Relaxed crystal structures

SrCoP2O7 (P21/c), relaxed in r2SCAN+U:
{"group": "P2_1/c", "cell": {"a": 5.337, "b": 8.243, "c": 13.774, "beta": 112.68}, "sites": [["Sr", "4e", 0.0082, 0.1609, 0.2219], ["Co", "4e", 0.2829, 0.6493, 0.6048], ["P", "4e", 0.3344, 0.1996, 0.0193], ["P", "4e", 0.4176, 0.0352, 0.6655], ["O", "4e", 0.1139, 0.1846, 0.9095], ["O", "4e", 0.1935, 0.0601, 0.7053], ["O", "4e", 0.2688, 0.0986, 0.1], ["O", "4e", 0.3198, 0.1135, 0.55], ["O", "4e", 0.3179, 0.6191, 0.7655], ["O", "4e", 0.3775, 0.6668, 0.4733], ["O", "4e", 0.4784, 0.6413, 0.1525]]}

LiPbCoO4 (Imma), relaxed in r2SCAN+U:
{"group": "Imma", "cell": {"a": 5.81, "b": 6.54, "c": 8.541}, "sites": [["Li", "4e", 0, 0.25, 0.6144], ["Pb", "4a", 0, 0, 0], ["Co", "4c", 0.25, 0.25, 0.25], ["O", "8h", 0, 0.051, 0.2498], ["O", "8i", 0.2519, 0.25, 0.4756]]}
